Relaxed structures from a DFT study of the gas-phase reaction MoCl5 + HOSiH2OSiH2OH → Mo(OSiH2OSiH2OH)Cl4 + HCl; second reactant: a molecular model of a pair of neighbouring silanols, surface modeled: silica

They can include metastable forms and fragments. Learned potentials proposed many of the starting structures.

A free molecule (4 Cl, 5 H, 1 Mo, 3 O and 2 Si atoms, doublet), relaxed in ωB97X-D3(BJ):
15
pbc="F F F"
Mo -1.336 -0.894 0.512
Cl -2.078 -2.918 1.052
Cl -2.296 0.079 2.349
Cl -3.096 -0.183 -0.784
Cl -0.372 -1.667 -1.494
O 0.336 -0.861 1.191
Si 1.9 -0.637 0.637
H 2.34 -1.872 -0.031
H 2.715 -0.29 1.816
O 1.867 0.629 -0.393
Si 0.696 1.528 -1.069
H 1.002 2.966 -0.914
H 0.447 1.172 -2.475
O -0.662 1.216 -0.115
H -1.462 1.732 -0.28

The reactants' complex (5 Cl, 6 H, 1 Mo, 3 O and 2 Si atoms, doublet), relaxed in ωB97X-D3(BJ):
17
pbc="F F F"
Mo 1.802 -1.705 -0.647
Cl 2.031 0.083 -2.069
Cl 0.202 -2.565 -2.056
Cl 3.57 -2.789 -1.334
Cl 1.112 -3.203 0.929
Cl 2.728 -0.448 1.032
O 0.02 -0.584 0.016
H 0.192 0.041 0.757
Si -1.393 -0.231 -0.842
H -1.071 0.164 -2.221
H -2.328 -1.361 -0.735
O -2.018 1.054 -0.035
Si -1.522 2.169 1.042
H -2.577 2.354 2.059
H -1.171 3.448 0.381
O -0.157 1.507 1.726
H 0.579 2.065 1.996
